Relaxed surfaces of NbInGa6Ni4Cu4 (P-43m)

Miller indices refer to the conventional cell with roughly a = 6.0 Å. A slab's termination, or an adsorbate's site, needn't be the most stable one. Unless it was free, the lattice is the bulk crystal's, which may come from another functional.

A (110) slab (8 Cu, 12 Ga, 2 In, 2 Nb and 8 Ni atoms), relaxed in RPBE with the first 16 atoms held:
32
Lattice="6.1069 0 0 0 8.6364 0 0 0 21.3321" pbc="T T F"
Ni 1.474 0 9.474
Cu 4.59 0 9.535
Ga 0 2.159 9.549
Ga 3.053 2.159 9.549
Ga 0 6.477 9.549
Ga 3.053 6.477 9.549
Ni 1.474 4.318 9.624
Cu 4.59 4.318 9.563
Ga 0 0 11.708
In 3.053 0 11.708
Cu 1.517 2.173 11.708
Ni 4.633 2.234 11.708
Nb 0 4.318 11.708
Ga 3.053 4.318 11.708
Ni 4.633 6.403 11.708
Cu 1.517 6.463 11.708
In 3.19 4.318 6.807
Ga 3.059 0 7.207
Ga 0.024 4.318 7.35
Nb 0.015 0 7.414
Cu 1.592 2.2 7.461
Cu 1.592 6.437 7.461
Ni 4.643 2.079 7.601
Ni 4.643 6.557 7.601
Ni 1.567 4.318 13.697
Ni 1.336 0 13.789
Ga 6.098 2.225 13.844
Ga 6.098 6.412 13.844
Cu 4.373 4.318 13.867
Cu 4.7 0 13.956
Ga 2.926 2.123 14.13
Ga 2.926 6.514 14.13

A (110) slab (8 Cu, 12 Ga, 2 In, 2 Nb and 8 Ni atoms), relaxed in RPBE with the first 16 atoms held:
32
Lattice="6.1069 0 0 0 8.6364 0 0 0 21.3321" pbc="T T F"
In 3.19 4.318 5.557
Ga 3.059 0 5.957
Ga 0.024 4.318 6.1
Nb 0.015 0 6.164
Cu 1.592 2.2 6.211
Cu 1.592 6.437 6.211
Ni 4.643 2.079 6.351
Ni 4.643 6.557 6.351
Ni 1.474 0 8.224
Cu 4.59 0 8.285
Ga 0 2.159 8.299
Ga 3.053 2.159 8.299
Cu 4.59 4.318 8.313
Ga 0 6.477 8.299
Ga 3.053 6.477 8.299
Ni 1.474 4.318 8.374
Ni 4.638 2.246 10.331
Ni 4.638 6.39 10.331
Ga 6.098 0 10.449
Cu 1.584 2.135 10.424
Ga 3.071 4.318 10.425
Cu 1.584 6.501 10.424
Nb 0.009 4.318 10.514
In 3.164 0 10.668
Ni 1.615 4.318 12.448
Ga 6.077 2.233 12.544
Ga 6.077 6.404 12.544
Ni 1.287 0 12.552
Cu 4.338 4.318 12.631
Cu 4.782 0 12.904
Ga 2.912 2.122 12.965
Ga 2.912 6.515 12.965

A (110) slab with C added as an adsorbate (1 C, 8 Cu, 12 Ga, 2 In, 2 Nb and 8 Ni atoms), relaxed in RPBE with the first 16 atoms held:
33
Lattice="6.1069 0 0 0 8.6364 0 0 0 21.3321" pbc="T T F"
Ga 2.926 2.123 5.952
Ga 2.926 6.514 5.952
Cu 4.7 0 6.126
Ga 6.098 2.225 6.238
Cu 4.373 4.318 6.215
Ga 6.098 6.412 6.238
Ni 1.336 0 6.293
Ni 1.567 4.318 6.385
Ga 0 0 8.374
In 3.053 0 8.374
Cu 1.517 2.173 8.374
Ni 4.633 2.234 8.374
Nb 0 4.318 8.374
Ga 3.053 4.318 8.374
Ni 4.633 6.403 8.374
Cu 1.517 6.463 8.374
Ni 1.55 4.369 10.41
Ga 6.071 6.391 10.423
Ga 6.087 2.275 10.541
Cu 4.662 0.014 10.593
Ga 2.865 2.133 10.569
Cu 4.376 4.304 10.619
Ga 3.028 6.519 10.599
Ni 1.308 8.614 10.596
Ni 4.31 2.324 12.483
Ni 4.761 6.671 12.466
Cu 1.4 6.609 12.553
Nb 0.062 0.378 12.728
Ga 0.044 4.453 12.714
Ga 3.079 0.045 12.824
Cu 1.938 2.403 13.013
C 6.104 2.363 13.075
In 3.202 4.707 13.428

A (110) slab with C added as an adsorbate (1 C, 8 Cu, 12 Ga, 2 In, 2 Nb and 8 Ni atoms), relaxed in RPBE with the first 16 atoms held:
33
Lattice="6.1069 0 0 0 8.6364 0 0 0 21.3321" pbc="T T F"
Ga 2.926 2.123 5.952
Ga 2.926 6.514 5.952
Cu 4.7 0 6.126
Ga 6.098 2.225 6.238
Cu 4.373 4.318 6.215
Ga 6.098 6.412 6.238
Ni 1.336 0 6.293
Ni 1.567 4.318 6.385
Ga 0 0 8.374
In 3.053 0 8.374
Cu 1.517 2.173 8.374
Ni 4.633 2.234 8.374
Nb 0 4.318 8.374
Ga 3.053 4.318 8.374
Ni 4.633 6.403 8.374
Cu 1.517 6.463 8.374
Ni 1.437 0 10.343
Ni 1.473 4.318 10.374
Ga 6.017 2.183 10.497
Ga 6.017 6.453 10.497
Cu 4.324 4.318 10.587
Ga 2.725 2.22 10.924
Ga 2.725 6.417 10.924
Cu 3.967 0 10.998
Nb 0.26 0 12.453
Ni 4.656 2.032 12.561
Ni 4.656 6.605 12.561
Ga 5.936 4.318 12.672
C 4.494 0 13.032
Cu 1.304 2.354 13.155
Cu 1.304 6.282 13.155
In 3.165 4.318 13.418
Ga 2.622 0 13.611

A (110) slab (8 Cu, 12 Ga, 2 In, 2 Nb and 8 Ni atoms), relaxed in RPBE with the first 16 atoms held:
32
Lattice="6.1069 0 0 0 8.6364 0 0 0 21.3321" pbc="T T F"
Ga 2.926 2.123 5.952
Ga 2.926 6.514 5.952
Cu 4.7 0 6.126
Ga 6.098 2.225 6.238
Cu 4.373 4.318 6.215
Ga 6.098 6.412 6.238
Ni 1.336 0 6.293
Ni 1.567 4.318 6.385
Ga 0 0 8.374
In 3.053 0 8.374
Cu 1.517 2.173 8.374
Ni 4.633 2.234 8.374
Nb 0 4.318 8.374
Ga 3.053 4.318 8.374
Ni 4.633 6.403 8.374
Cu 1.517 6.463 8.374
Ni 1.569 4.318 10.413
Ga 6.094 2.247 10.472
Ga 6.096 6.39 10.467
Ga 2.997 2.133 10.561
Cu 4.374 4.324 10.596
Ga 2.991 6.508 10.581
Cu 4.632 8.635 10.594
Ni 1.3 0 10.72
Ni 4.642 2.117 12.456
Ni 4.662 6.54 12.461
Cu 1.488 2.211 12.614
Cu 1.459 6.444 12.626
Ga 6.079 4.319 12.697
Nb 6.044 0.017 12.766
Ga 3.016 0.004 12.869
In 3.116 4.335 13.314
